Relaxed surfaces of BaCuSi (P63/mmc)

Miller indices refer to the conventional cell with roughly a = 4.2 Å, c = 9.9 Å. A slab's termination, or an adsorbate's site, needn't be the most stable one. Unless it was free, the lattice is the bulk crystal's, which may come from another functional.

A (10-13) slab with Ba5 beyond the crystal's formula (Ba13Cu8Si8), relaxed in r2SCAN:
29
Lattice="4.1733 0 0 2.0867 14.7479 0 0 0 30.4995" pbc="T T F"
Ba 4.173 4.869 8.233
Ba 2.087 10.549 9.575
Ba 2.087 1.087 10.428
Si 2.087 4.319 10.524
Cu 4.173 3.481 11.328
Ba 4.173 6.959 11.643
Cu 4.173 10.267 11.969
Si 2.087 9.461 12.561
Si 4.173 1.597 12.897
Ba 2.087 12.979 12.964
Cu 2.087 0.697 13.798
Ba 2.087 4.139 14.041
Cu 2.087 7.638 14.195
Si 4.173 6.688 15.007
Ba 4.173 10.165 15.25
Si 4.173 13.641 15.493
Cu 2.087 12.692 16.305
Ba 4.173 1.442 16.458
Cu 4.173 4.884 16.701
Ba 2.087 7.35 17.535
Si 2.087 3.985 17.602
Si 2.087 10.869 17.938
Cu 4.173 10.062 18.53
Ba 4.173 13.371 18.856
Cu 2.087 2.101 19.171
Si 4.173 1.263 19.976
Ba 4.173 4.495 20.071
Ba 2.087 9.781 20.925
Ba 2.087 0.712 22.266

A (10-13) slab with Ba10Cu2 beyond the crystal's formula (Ba26Cu18Si16), relaxed in r2SCAN:
60
Lattice="8.3466 0 0 2.0867 14.7479 0 0 0 30.4995" pbc="T T F"
Ba 4.245 4.813 8.161
Ba 8.274 4.818 8.162
Cu 2.087 6.509 9.406
Ba 2.088 9.952 9.455
Ba 6.261 10.661 9.594
Ba 2.098 1.092 10.433
Ba 6.253 1.091 10.428
Si 2.087 4.322 10.472
Si 6.259 4.311 10.545
Cu 4.167 3.48 11.318
Cu 8.353 3.47 11.311
Ba 4.236 6.944 11.679
Ba 8.286 6.944 11.679
Cu 4.161 10.238 11.957
Cu 8.359 10.232 11.96
Si 2.088 9.434 12.601
Si 6.259 9.491 12.553
Si 4.168 1.603 12.907
Si 8.354 1.579 12.894
Ba 2.086 12.924 12.887
Ba 6.259 12.992 12.975
Cu 2.079 0.692 13.787
Cu 6.269 0.7 13.783
Ba 2.082 4.148 14.02
Ba 6.266 4.123 14.049
Cu 2.086 7.622 14.223
Cu 6.26 7.656 14.222
Si 4.167 6.685 15.044
Si 8.352 6.688 15.044
Ba 4.174 10.165 15.249
Ba 8.346 10.165 15.25
Si 4.168 13.642 15.455
Si 8.353 13.644 15.455
Cu 2.087 12.708 16.276
Cu 6.26 12.674 16.277
Ba 8.352 1.433 16.48
Ba 4.167 1.459 16.45
Cu 4.164 4.882 16.717
Cu 8.354 4.889 16.712
Ba 6.261 7.338 17.525
Si 2.079 4.003 17.605
Si 6.266 3.979 17.593
Ba 2.087 7.405 17.612
Si 6.261 10.839 17.946
Si 2.085 10.896 17.899
Cu 4.161 10.097 18.539
Cu 8.359 10.092 18.542
Ba 4.234 13.386 18.82
Ba 8.284 13.386 18.82
Cu 2.08 2.112 19.189
Cu 6.266 2.102 19.181
Si 4.174 1.27 19.955
Si 8.347 1.26 20.027
Ba 4.181 4.491 20.071
Ba 8.336 4.489 20.067
Ba 6.259 9.669 20.906
Ba 2.085 10.378 21.045
Cu 2.086 13.821 21.094
Ba 2.159 0.764 22.337
Ba 6.188 0.768 22.338

A (10-13) slab with Ba8 beyond the crystal's formula (Ba22Cu14Si14), relaxed in r2SCAN:
50
Lattice="4.1733 0 0 0 29.4959 0 0 0 28.0495" pbc="T T F"
Ba 0 4.429 7.958
Ba 2.087 19.919 8.32
Si 0 7.513 8.651
Cu 2.087 6.545 9.095
Ba 2.087 9.901 9.364
Ba 0 24.948 9.55
Ba 2.087 1.136 10.317
Ba 0 15.954 10.348
Si 2.087 4.429 10.448
Si 0 19.16 10.559
Cu 0 3.491 11.238
Cu 2.087 18.27 11.314
Ba 0 6.851 11.819
Ba 2.087 21.7 11.83
Cu 2.087 24.951 12.018
Cu 0 10.083 12.123
Si 0 24.192 12.703
Ba 0 27.642 12.672
Si 0 1.586 12.77
Si 2.087 9.439 12.813
Ba 2.087 12.843 12.776
Si 2.087 16.32 12.825
Cu 2.087 0.635 13.626
Cu 0 15.362 13.651
Ba 2.087 4.119 14.025
Ba 0 18.867 14.025
Cu 2.087 7.604 14.423
Cu 0 22.372 14.399
Si 2.087 21.415 15.225
Si 2.087 28.296 15.237
Si 0 6.652 15.279
Si 0 13.543 15.346
Ba 2.087 24.891 15.274
Ba 0 10.093 15.378
Cu 0 27.652 15.927
Cu 2.087 12.784 16.032
Ba 0 1.388 16.231
Ba 2.087 16.035 16.219
Cu 2.087 19.465 16.736
Cu 0 4.748 16.812
Si 0 18.575 17.491
Si 2.087 3.81 17.602
Ba 2.087 7.103 17.733
Ba 0 21.781 17.702
Ba 0 12.787 18.499
Ba 2.087 27.834 18.685
Cu 2.087 1.694 18.954
Si 0 0.726 19.399
Ba 2.087 17.816 19.73
Ba 0 3.81 20.092

A (10-13) slab with Ba10Si2 beyond the crystal's formula (Ba26Cu16Si18), relaxed in r2SCAN:
60
Lattice="8.3466 0 0 2.0867 14.7479 0 0 0 30.4995" pbc="T T F"
Ba 4.176 4.867 8.239
Ba 8.342 4.91 8.242
Ba 2.112 10.3 9.38
Ba 6.235 10.297 9.381
Si 8.346 12.371 10.303
Ba 6.26 0.949 10.388
Ba 2.085 1.027 10.451
Si 2.086 4.25 10.511
Si 6.259 4.25 10.521
Cu 4.174 3.431 11.32
Cu 8.345 3.434 11.318
Ba 8.346 6.94 11.645
Ba 4.175 6.904 11.674
Cu 8.347 10.433 11.783
Cu 4.173 10.119 11.999
Si 2.013 9.43 12.549
Si 6.333 9.43 12.551
Si 4.173 1.597 12.908
Si 8.346 1.598 12.908
Ba 2.087 12.928 12.904
Ba 6.259 12.929 12.903
Cu 2.087 0.681 13.794
Cu 6.259 0.686 13.785
Ba 6.258 4.122 14.049
Ba 2.088 4.134 14.055
Cu 2.095 7.617 14.19
Cu 6.252 7.616 14.192
Si 4.174 6.683 15.028
Si 8.346 6.679 14.978
Ba 8.346 10.157 15.217
Ba 4.174 10.172 15.283
Si 8.346 13.646 15.472
Si 4.174 13.65 15.522
Cu 2.079 12.713 16.309
Cu 6.267 12.714 16.307
Ba 8.345 1.447 16.445
Ba 4.175 1.46 16.45
Cu 4.174 4.896 16.714
Cu 8.347 4.901 16.705
Si 2.088 3.984 17.592
Si 6.26 3.985 17.592
Ba 2.087 7.401 17.595
Ba 6.261 7.4 17.596
Si 6.187 10.899 17.949
Si 2.16 10.899 17.95
Cu 8.347 10.211 18.5
Cu 4.173 9.896 18.716
Ba 8.345 13.426 18.826
Ba 4.174 13.39 18.854
Cu 2.089 2.147 19.182
Cu 6.26 2.151 19.179
Si 4.174 1.331 19.978
Si 8.348 1.332 19.988
Ba 8.348 4.555 20.049
Ba 4.174 4.633 20.112
Si 4.174 7.958 20.196
Ba 2.062 10.029 21.12
Ba 6.285 10.033 21.119
Ba 2.091 0.672 22.257
Ba 6.258 0.714 22.261

A (10-13) slab with Ba3 beyond the crystal's formula (Ba11Cu8Si8), relaxed in r2SCAN:
27
Lattice="4.1733 0 0 2.0867 14.7479 0 0 0 28.0495" pbc="T T F"
Ba 4.173 4.397 7.955
Si 4.173 7.48 8.636
Cu 2.087 6.516 9.086
Ba 2.087 9.87 9.34
Ba 2.087 1.14 10.341
Si 2.087 4.416 10.446
Cu 4.173 3.474 11.245
Ba 4.173 6.848 11.81
Cu 4.173 10.079 12.102
Ba 2.087 12.827 12.684
Si 4.173 1.56 12.788
Si 2.087 9.434 12.808
Cu 2.087 0.618 13.636
Ba 2.087 4.119 14.025
Cu 2.087 7.621 14.413
Si 4.173 13.553 15.241
Si 4.173 6.679 15.262
Ba 4.173 10.16 15.365
Cu 2.087 12.908 15.948
Ba 4.173 1.391 16.24
Cu 4.173 4.765 16.804
Si 2.087 3.823 17.603
Ba 2.087 7.098 17.708
Ba 4.173 13.117 18.709
Cu 2.087 1.722 18.963
Si 4.173 0.759 19.414
Ba 4.173 3.842 20.094

A (10-13) slab with Ba6Cu2 beyond the crystal's formula (Ba22Cu18Si16), relaxed in r2SCAN:
56
Lattice="8.3466 0 0 2.0867 14.7479 0 0 0 28.0495" pbc="T T F"
Ba 4.179 0.88 7.945
Ba 8.341 0.869 7.955
Cu 4.173 3.892 8.587
Cu 8.348 3.874 8.551
Si 2.087 3.08 9.007
Si 6.261 3.089 9.02
Ba 2.062 6.465 9.362
Ba 6.284 6.463 9.359
Ba 4.17 12.407 10.376
Ba 8.348 12.489 10.396
Cu 2.085 1.078 10.459
Cu 6.26 1.085 10.465
Cu 4.167 8.635 10.473
Si 4.164 0.065 11.191
Si 8.353 0.064 11.196
Ba 4.172 3.492 11.776
Ba 8.354 3.505 11.778
Si 4.176 6.795 11.917
Si 8.345 6.828 11.905
Cu 2.082 5.991 12.72
Cu 6.266 5.993 12.725
Ba 2.061 9.477 12.778
Ba 6.285 9.468 12.772
Cu 2.091 12.959 12.842
Cu 6.254 12.967 12.829
Si 8.336 12.012 13.64
Si 4.18 12.003 13.65
Ba 2.086 0.724 14.025
Ba 6.26 0.739 14.024
Si 2.097 4.198 14.41
Si 6.254 4.207 14.399
Cu 4.18 3.243 15.22
Cu 8.342 3.251 15.208
Ba 4.148 6.742 15.277
Ba 8.373 6.733 15.272
Cu 4.167 10.218 15.324
Cu 8.351 10.22 15.33
Si 2.088 9.382 16.145
Si 6.257 9.415 16.132
Ba 2.08 12.706 16.272
Ba 6.262 12.718 16.274
Si 4.182 1.397 16.859
Si 8.34 1.398 16.854
Cu 2.086 0.377 17.585
Cu 6.261 0.384 17.591
Cu 6.266 7.575 17.576
Ba 2.085 3.721 17.654
Ba 6.263 3.803 17.674
Ba 4.149 9.747 18.691
Ba 8.371 9.745 18.687
Si 4.173 13.121 19.029
Si 8.346 13.13 19.042
Cu 2.086 12.337 19.499
Cu 6.26 12.318 19.463
Ba 4.167 0.582 20.104
Ba 8.352 0.593 20.095

A (10-13) slab with Ba12Cu2 beyond the crystal's formula (Ba26Cu16Si14), relaxed in r2SCAN:
56
Lattice="8.3466 0 0 2.0867 14.7479 0 0 0 30.4995" pbc="T T F"
Ba 4.281 5.479 8.033
Ba 8.248 5.521 8.017
Ba 6.265 10.213 9.494
Ba 2.071 10.258 9.502
Si 6.275 4.514 10.199
Ba 6.264 1.049 10.257
Ba 2.068 2.02 10.458
Cu 4.681 3.449 11.485
Cu 7.834 3.451 11.521
Ba 4.197 6.927 11.783
Ba 8.328 6.939 11.773
Cu 4.172 10.178 11.968
Cu 8.346 10.224 11.967
Si 2.084 9.423 12.588
Si 6.263 9.427 12.596
Ba 2.129 12.985 12.809
Ba 6.218 12.981 12.808
Si 4.183 1.616 12.862
Si 8.333 1.627 12.916
Cu 2.086 0.746 13.692
Cu 6.258 0.723 13.713
Ba 2.082 4.178 14.158
Ba 6.262 4.219 14.243
Cu 2.085 7.63 14.294
Cu 6.262 7.633 14.298
Si 8.356 6.67 15.134
Si 4.163 6.683 15.153
Ba 8.349 10.171 15.237
Ba 4.171 10.159 15.263
Si 8.357 13.647 15.346
Si 4.164 13.659 15.365
Cu 2.088 12.7 16.205
Cu 6.258 12.697 16.201
Ba 4.171 1.363 16.256
Ba 8.351 1.404 16.341
Cu 8.347 4.835 16.807
Cu 4.175 4.859 16.786
Si 2.1 3.954 17.584
Si 6.25 3.966 17.637
Ba 2.044 7.345 17.691
Ba 6.302 7.349 17.691
Si 2.09 10.906 17.911
Si 6.257 10.903 17.903
Cu 4.173 10.106 18.532
Cu 8.348 10.152 18.532
Ba 4.192 13.391 18.727
Ba 8.323 13.403 18.717
Cu 2.599 2.131 18.979
Cu 5.752 2.132 19.014
Ba 8.365 3.562 20.041
Ba 4.169 4.533 20.243
Si 4.158 1.068 20.301
Ba 2.103 10.071 20.997
Ba 6.255 10.117 21.005
Ba 2.185 0.061 22.483
Ba 6.152 0.102 22.467

A (10-13) slab with Ba5Cu2 beyond the crystal's formula (Ba11Cu8Si6), relaxed in r2SCAN:
25
Lattice="4.1733 0 0 2.0867 14.7479 0 0 0 28.0495" pbc="T T F"
Ba 4.173 4.948 8.138
Cu 2.087 6.616 9.509
Ba 2.087 9.988 9.591
Ba 2.087 1.187 10.29
Si 2.087 4.411 10.541
Cu 4.173 3.518 11.282
Ba 4.173 6.948 11.87
Cu 4.173 10.167 12.121
Ba 2.087 12.865 12.664
Si 4.173 1.587 12.766
Si 2.087 9.454 12.818
Cu 2.087 0.621 13.588
Ba 2.087 4.119 14.025
Cu 2.087 7.618 14.462
Si 4.173 13.533 15.231
Si 4.173 6.652 15.284
Ba 4.173 10.122 15.385
Cu 2.087 12.82 15.929
Ba 4.173 1.29 16.179
Cu 4.173 4.721 16.767
Si 2.087 3.828 17.508
Ba 2.087 7.052 17.759
Cu 2.087 1.623 18.54
Ba 4.173 12.999 18.458
Ba 4.173 3.291 19.912
